Relaxed structures from a DFT study of these cases:
- an O vacancy with added 2 F near the interface of amorphous Al2O3 on amorphous InGaZn4O7
- an O vacancy near the interface of amorphous Al2O3 on amorphous InGaZn4O7

They can include metastable forms and reference structures, such as a clean host or a free molecule. Learned potentials proposed many of the starting structures, and made any amorphous part.

A periodic cell (Al52F2Ga11In11O154Zn44), relaxed in HSE06:
274
Lattice="11 0 0 0 11 0 0 0 25.5228" pbc="T T T"
O 2.208 0.314 0.056
Al 3.648 1.338 0.073
Zn 3.646 4.377 0.078
Zn 0.573 1.321 0.185
O 5.59 3.914 0.179
O 8.621 7.797 0.169
Al 10.727 4.608 0.321
Zn 2.346 6.92 0.267
Zn 5.126 8.643 0.342
Zn 10.579 7.946 0.422
Ga 6.678 0.513 0.491
In 7.621 5.852 0.646
O 7.054 9.752 0.565
O 3.233 8.822 0.752
Zn 8.661 2.29 1.413
O 3.037 5.62 1.436
O 6.042 7.223 1.397
O 4.014 1.861 1.719
O 10.464 1.547 1.83
O 6.914 1.352 2.108
O 7.827 3.97 2.053
O 10.905 4.497 2.102
O 0.87 7.63 2.097
In 7.776 8.464 2.098
In 5.788 3.197 2.263
Zn 4.509 6.538 2.37
Zn 1.385 5.741 2.547
O 8.65 6.582 2.536
Zn 2.393 8.89 2.584
Zn 10.74 10.901 2.814
O 9.556 9.362 2.958
Ga 3.083 0.953 3.053
Zn 0.361 2.813 3.137
O 1.707 10.671 3.064
O 4.923 4.878 3.286
Zn 10.514 7.701 3.548
In 8.961 4.829 3.632
O 3.817 7.912 3.615
O 6.973 9.57 3.636
O 2.199 2.441 3.788
O 4.424 0.008 3.856
Zn 6.33 0.628 3.851
O 5.579 2.535 4.354
O 1.982 5.456 4.428
Zn 5.308 8.929 4.449
In 3.474 3.862 4.572
Ga 8.654 9.988 4.598
O 10.236 3.401 4.67
O 10.293 0.143 4.801
Zn 5.781 5.712 4.832
O 0.943 8.369 4.881
O 9.977 6.302 5.006
Zn 2.631 7.305 5.069
Zn 1.054 10.311 5.173
O 7.599 5.005 5.28
O 7.679 0.392 5.373
O 6.361 7.359 5.569
Zn 4.27 0.455 5.739
In 0.41 4.825 5.719
O 8.939 8.608 5.782
Ga 8.136 6.845 5.912
Zn 9.414 1.496 5.959
O 4.639 4.628 6.053
O 2.418 0.209 6.228
In 6.456 3.205 6.174
O 5.085 9.724 6.208
In 10.753 7.938 6.602
O 1.785 3.552 6.696
O 3.259 7.704 6.845
Zn 6.637 10.767 6.927
O 5.376 1.434 7.041
Zn 1.484 1.639 7.004
O 8.184 2.433 7.146
Zn 5.355 8.121 7.251
O 0.555 6.146 7.405
O 0.754 9.443 7.528
Zn 2.771 9.552 7.468
O 10.694 1.435 7.625
O 8.719 6.875 7.733
Zn 4.663 5.101 7.93
O 6.23 4.022 8.17
Zn 2.317 6.765 8.213
O 6.764 9.568 8.443
Zn 9.681 2.829 8.549
Ga 1.931 3.788 8.543
O 5.561 6.724 8.547
Zn 4.197 1.156 8.575
Zn 0.052 10.802 8.689
Zn 6.953 2.345 8.791
Zn 7.275 5.612 8.83
Zn 10.204 5.694 8.912
O 2.55 2.108 8.989
O 3.815 10.274 8.957
O 3.097 5.082 9.09
In 8.344 8.464 9.2
O 8.753 4.437 9.324
O 0.355 4.006 9.415
O 9.497 10.109 9.703
O 2.316 7.724 9.829
O 5.651 1.368 9.923
O 8.519 2.013 10.082
Zn 5.662 10.189 10.067
O 10.358 7.113 10.221
O 1.141 10.935 10.325
O 7.504 7.029 10.428
Zn 5.513 7.267 10.406
In 2.813 9.576 10.733
Ga 8.512 0.327 10.789
Ga 0.998 7.271 10.983
In 2.131 1.644 11.061
Ga 8.398 3.661 11.072
Zn 3.468 5.099 11.091
O 6.579 3.826 11.328
O 4.728 8.811 11.262
O 7.15 10.3 11.323
Ga 5.396 2.39 11.405
Zn 0.361 4.331 11.39
Zn 10.734 9.978 11.482
O 3.727 3.203 11.638
O 9.577 4.883 11.844
Zn 8.944 6.872 11.778
O 3.465 0.266 11.875
O 1.673 5.749 11.94
O 4.872 6.123 11.924
O 1.139 8.755 12.04
O 9.655 0.409 12.207
O 0.676 2.6 12.16
O 9.35 8.611 12.626
Zn 6.359 5.228 12.721
O 8.459 2.753 13.011
Zn 4.728 7.849 13.009
O 5.625 1.542 13.1
Zn 7.719 9.61 13.051
Ga 10.151 1.915 13.176
Al 4.1 0.474 13.492
O 7.923 6.088 13.53
Al 1.973 6.083 13.74
Zn 10.931 8.512 13.727
Zn 4.14 3.367 13.8
Zn 9.299 4.779 13.83
O 3.014 7.498 13.861
Ga 7.007 2.367 14.125
O 6.35 8.263 14.141
O 3.197 1.725 14.227
Zn 1.479 2.571 14.284
O 6.041 4.032 14.296
O 0.407 6.683 14.336
O 0.177 1.082 14.383
O 10.653 3.656 14.439
O 2.617 4.549 14.357
O 4.131 9.942 14.471
O 7.031 10.637 14.571
Al 7.593 7.198 14.87
O 1.129 9.562 14.867
Al 2.713 8.799 15.024
Al 5.745 9.624 15.349
O 9.139 7.783 15.528
Al 0.21 10.887 15.606
O 7.723 1.861 15.735
O 9.539 10.383 15.926
Al 7.944 0.116 15.992
Al 5.822 4.721 16.045
O 4.266 5.657 16.039
Al 10.661 6.79 15.967
O 4.585 3.169 16.179
Al 10.832 3.953 16.174
Al 3.079 4.236 16.182
O 9.595 5.371 16.226
O 6.829 6.347 16.203
O 1.566 3.132 16.262
F 0.906 5.511 16.52
F 5.104 8.38 16.479
O 2.622 8.014 16.584
O 5.436 0.053 16.667
O 7.33 9.123 16.873
O 7.238 4.064 17.014
Al 9.263 8.943 16.967
O 0.759 0.45 17.1
Al 4.845 1.718 17.151
O 10.922 8.071 17.216
O 9.908 2.938 17.255
Al 1.548 1.873 17.512
Al 8.326 5.352 17.461
Al 3.522 6.532 17.468
Al 7.919 2.43 17.555
Al 6.397 7.572 17.702
O 7.783 0.424 17.793
O 3.256 1.446 17.904
O 3.013 4.749 17.888
Al 1.544 8.461 18.051
Al 6.295 10.377 18.127
O 6.09 2.322 18.273
O 5.046 6.58 18.445
O 7.724 6.653 18.517
O 2.432 7.122 18.746
O 9.317 9.598 18.68
O 2.253 9.962 18.767
O 1.088 2.884 18.889
O 9.209 4.707 19.004
O 5.943 8.869 18.993
Al 10.192 3.185 19.08
Al 3.361 0.236 19.198
O 8.794 2.076 19.209
Al 8.987 0.307 19.282
Al 2.443 4.03 19.347
O 5.124 0.16 19.393
Al 5.718 3.159 19.744
O 0.644 8.54 19.883
Al 9.922 8.618 19.974
O 3.906 3.177 20.081
O 6.503 4.731 20.061
O 1.296 5.196 20.12
Al 8.224 5.696 20.091
Al 5.29 6.003 20.09
O 10.684 0.343 20.254
Al 1.169 10.191 20.333
Al 2.291 6.782 20.417
O 9.283 7.108 20.415
Al 5.064 8.709 20.545
O 7.741 10.908 20.556
O 2.461 0.424 20.722
O 3.735 5.66 20.786
O 10.597 3.102 20.945
Al 6.097 0.446 20.952
O 3.347 8.346 20.992
O 5.847 2.165 21.189
O 5.926 7.257 21.187
Al 0.696 4.339 21.487
O 9.54 9.254 21.62
Al 10.76 1.495 21.656
O 5.316 10.019 21.675
Al 4.166 2.711 21.858
O 8.472 5.582 21.983
O 2.306 3.719 22.137
Al 9.059 7.344 22.148
O 1.878 6.632 22.161
Al 8.427 10.546 22.205
O 0.991 10.05 22.282
Al 2.362 0.317 22.513
O 9.256 1.185 22.513
Al 3.392 5.37 22.601
O 3.943 1.174 22.748
Al 3.007 8.114 22.752
O 1.085 1.611 22.928
O 4.754 4.106 22.876
O 6.843 0.397 22.963
O 10.872 4.826 22.989
O 7.689 7.956 23.022
Al 6.023 7.277 23.079
O 4.259 6.9 23.22
O 10.473 7.526 23.225
Al 9.014 4.626 23.316
Al 10.643 9.343 23.315
O 7.612 3.431 23.392
Al 5.075 10.598 23.388
Al 7.924 1.711 23.537
O 3.27 9.879 23.491
Al 0.836 6.389 23.647
Al 1.698 3.261 23.825
O 8.99 9.999 23.866
Al 6.105 4.249 24.008
O 2.349 5.123 24.141
O 5.807 8.923 24.079
O 6.583 5.917 24.203
O 1.947 7.9 24.201
Al 7.758 8.923 24.548
O 3.051 2.733 24.816
O 0.323 9.587 25.035
Al 2.143 9.589 25.004
O 5.075 0.429 25.08
O 0.425 3.164 25.112
O 9.123 4.78 25.101
O 8.031 1.506 25.258
O 0.384 6.181 25.413

A periodic cell (Al52F2Ga11In11O154Zn44, charge +2), relaxed in HSE06:
274
Lattice="11 0 0 0 11 0 0 0 25.5228" pbc="T T T"
Al 3.643 1.369 0.003
Zn 3.576 4.391 0.032
Zn 0.586 1.368 0.169
O 5.532 3.913 0.152
O 8.597 7.773 0.164
Al 10.724 4.601 0.319
Zn 2.255 7.003 0.38
Zn 10.547 7.923 0.427
Zn 5.122 8.649 0.391
Ga 6.661 0.509 0.497
O 7.041 9.745 0.565
In 7.608 5.842 0.672
O 3.228 8.861 0.767
Zn 8.637 2.32 1.381
O 3.017 5.618 1.409
O 6.044 7.215 1.419
O 3.963 1.899 1.659
O 10.453 1.577 1.794
O 7.795 3.996 2.048
O 6.889 1.38 2.093
O 10.902 4.485 2.1
O 0.901 7.617 2.088
In 7.776 8.461 2.106
In 5.75 3.214 2.24
Zn 4.484 6.534 2.36
O 8.689 6.598 2.544
Zn 1.386 5.707 2.565
Zn 2.398 8.916 2.608
Zn 10.71 10.917 2.751
O 9.563 9.365 2.937
Ga 3.079 0.986 3.014
O 1.692 10.706 3.013
Zn 0.351 2.807 3.145
O 4.91 4.891 3.281
Zn 10.521 7.705 3.531
In 8.961 4.835 3.631
O 3.818 7.92 3.61
O 6.98 9.594 3.622
O 4.41 0.029 3.818
Zn 6.325 0.649 3.836
O 2.196 2.453 3.789
O 5.544 2.551 4.34
O 1.984 5.467 4.439
Zn 5.312 8.948 4.423
In 3.48 3.868 4.578
Ga 8.664 10.013 4.581
O 10.233 3.413 4.679
O 10.296 0.175 4.757
Zn 5.785 5.738 4.812
O 0.962 8.409 4.86
O 9.988 6.326 5.016
Zn 2.639 7.314 5.071
Zn 1.079 10.365 5.06
O 7.683 0.422 5.343
O 7.601 5.027 5.271
O 6.375 7.385 5.543
Zn 4.261 0.483 5.703
In 0.409 4.848 5.728
O 8.953 8.643 5.779
Zn 9.417 1.533 5.912
Ga 8.152 6.876 5.894
O 4.649 4.655 6.048
O 2.401 0.22 6.2
In 6.451 3.236 6.15
O 5.076 9.749 6.182
In 10.779 7.974 6.578
O 1.779 3.571 6.703
O 3.261 7.716 6.851
Zn 6.634 10.796 6.886
O 5.373 1.462 7.012
Zn 1.477 1.66 6.973
O 8.187 2.452 7.118
Zn 5.335 8.13 7.2
O 0.567 6.173 7.42
Zn 2.78 9.585 7.421
O 10.697 1.435 7.615
O 0.788 9.385 7.624
O 8.725 6.905 7.726
Zn 4.678 5.131 7.922
O 6.247 4.045 8.167
Zn 2.306 6.832 8.249
O 6.779 9.645 8.432
Zn 4.205 1.188 8.546
Zn 9.689 2.842 8.504
Ga 1.953 3.825 8.54
O 5.598 6.758 8.512
Zn 6.961 2.339 8.736
Zn 0.054 10.804 8.674
Zn 7.312 5.636 8.764
Zn 10.264 5.729 8.933
O 3.829 10.305 8.92
O 2.566 2.139 8.984
O 3.115 5.125 9.091
In 8.33 8.498 9.14
O 8.802 4.468 9.274
O 0.404 4.017 9.467
O 9.511 10.103 9.725
O 5.661 1.415 9.899
O 2.366 7.73 9.916
Zn 5.685 10.243 10.037
O 8.543 2.032 10.059
O 10.428 7.096 10.302
O 1.145 10.941 10.332
O 7.535 7.063 10.409
Zn 5.543 7.293 10.358
In 2.848 9.629 10.682
Ga 8.528 0.35 10.775
In 2.118 1.688 11.017
Ga 8.421 3.692 10.987
Zn 3.488 5.141 11.079
Ga 1.053 7.292 11.071
O 4.757 8.844 11.223
O 6.623 3.869 11.329
O 7.14 10.374 11.335
Ga 5.414 2.461 11.36
Zn 0.405 4.355 11.417
Zn 10.755 9.973 11.462
O 3.749 3.255 11.659
Zn 8.959 6.877 11.748
O 3.484 0.34 11.806
O 9.591 4.867 11.829
O 4.914 6.15 11.909
O 1.722 5.769 12.025
O 9.673 0.399 12.205
O 0.709 2.611 12.231
O 1.146 8.784 12.161
Zn 6.38 5.237 12.727
O 9.324 8.598 12.667
Zn 4.818 7.865 12.923
O 8.471 2.738 13.032
Zn 7.724 9.639 13.017
O 5.651 1.614 13.068
Ga 10.161 1.876 13.185
Al 4.156 0.58 13.391
O 7.944 6.06 13.583
Zn 10.897 8.394 13.695
Zn 4.154 3.394 13.819
Zn 9.249 4.677 13.753
Al 2.023 6.091 13.823
O 3.122 7.484 13.961
Ga 7.014 2.394 14.128
O 6.394 8.293 14.127
O 3.214 1.731 14.244
Zn 1.504 2.57 14.246
O 6.042 4.06 14.336
O 4.307 10.051 14.283
O 0.203 1.005 14.408
O 2.604 4.515 14.405
O 0.421 6.682 14.355
O 10.563 3.559 14.474
O 7.126 10.679 14.576
Al 7.577 7.183 14.901
Al 3.227 8.848 15.007
O 1.232 9.567 15.189
Al 5.851 9.662 15.322
O 9.14 7.624 15.657
O 7.722 1.898 15.763
Al 0.158 10.982 15.766
Al 8 0.176 15.992
O 9.538 10.314 15.978
Al 5.823 4.74 16.084
Al 10.851 6.758 16.056
O 4.552 3.195 16.204
Al 10.73 3.704 16.194
Al 2.994 4.247 16.24
O 4.194 5.642 16.173
O 6.652 6.415 16.18
F 4.583 8.514 16.152
O 2.049 9.03 16.288
O 1.47 3.175 16.353
F 1.5 5.984 16.427
O 9.994 5.3 16.543
O 5.403 0.051 16.648
O 7.127 9.018 16.797
O 7.333 4.133 17.023
Al 9.24 8.852 16.996
Al 4.827 1.723 17.136
O 0.657 0.581 17.244
O 9.788 2.826 17.335
O 10.917 8.078 17.28
Al 7.897 2.422 17.588
Al 8.567 5.233 17.611
Al 1.573 1.939 17.665
Al 3.613 6.178 17.748
O 7.766 0.331 17.787
Al 6.482 7.439 17.76
O 3.264 1.443 17.943
O 3.028 4.551 18.065
Al 1.43 8.625 18.108
Al 6.238 10.327 18.096
O 6.106 2.328 18.237
O 5.158 6.434 18.521
O 7.867 6.604 18.494
O 2.522 7.297 18.52
O 9.291 9.511 18.7
O 2.193 10.044 18.835
O 5.874 8.788 18.928
O 1.076 2.892 19.05
Al 10.164 3.073 19.194
O 9.233 4.613 19.162
Al 8.959 0.24 19.31
Al 3.374 0.265 19.269
O 8.719 2.003 19.276
O 5.143 0.122 19.406
Al 2.488 4.057 19.668
Al 5.798 3.086 19.765
O 0.691 8.484 19.907
O 1.169 5.343 20.04
Al 9.933 8.558 20.009
O 6.539 4.673 20.117
O 4.003 3.085 20.179
Al 8.229 5.648 20.189
Al 5.289 5.899 20.191
O 10.676 0.329 20.274
Al 2.15 6.922 20.305
Al 1.168 10.216 20.42
O 9.328 7.043 20.469
Al 5.049 8.65 20.523
O 3.612 5.605 20.623
O 7.751 10.784 20.572
O 2.482 0.429 20.785
O 3.319 8.326 20.924
Al 6.136 0.346 20.988
O 10.511 3.113 21.02
O 5.992 2.086 21.2
O 5.918 7.206 21.177
Al 0.531 4.483 21.425
O 9.581 9.22 21.63
Al 10.748 1.498 21.692
O 5.312 9.935 21.676
Al 4.371 2.612 21.894
O 2.158 3.833 21.958
O 8.404 5.595 22.041
O 1.842 6.68 22.102
Al 9.06 7.337 22.2
Al 8.442 10.486 22.235
O 0.992 10.051 22.312
O 9.242 1.144 22.521
Al 3.301 5.355 22.508
Al 2.385 0.324 22.568
Al 2.99 8.088 22.724
O 4.014 1.125 22.76
O 4.738 4.109 22.81
O 1.11 1.63 22.902
O 6.845 0.323 22.962
O 10.793 4.891 22.978
O 7.661 7.997 22.993
O 4.241 6.85 23.107
Al 6.006 7.265 23.089
O 10.468 7.527 23.269
O 7.57 3.414 23.395
Al 8.969 4.619 23.356
Al 10.656 9.329 23.365
Al 5.082 10.528 23.405
Al 7.896 1.687 23.525
O 3.274 9.846 23.466
Al 1.67 3.288 23.724
Al 0.847 6.39 23.656
O 9.006 9.968 23.891
Al 6.067 4.261 24.006
O 2.298 5.099 24.046
O 5.773 8.872 24.104
O 6.568 5.92 24.204
O 1.978 7.87 24.208
Al 7.744 8.912 24.562
O 3.057 2.75 24.691
Al 2.152 9.583 24.997
O 5.065 0.407 25.076
O 0.427 3.187 25.055
O 9.101 4.753 25.131
O 0.339 9.551 25.064
O 8.011 1.491 25.244
O 0.379 6.172 25.416
O 2.2 0.343 25.459
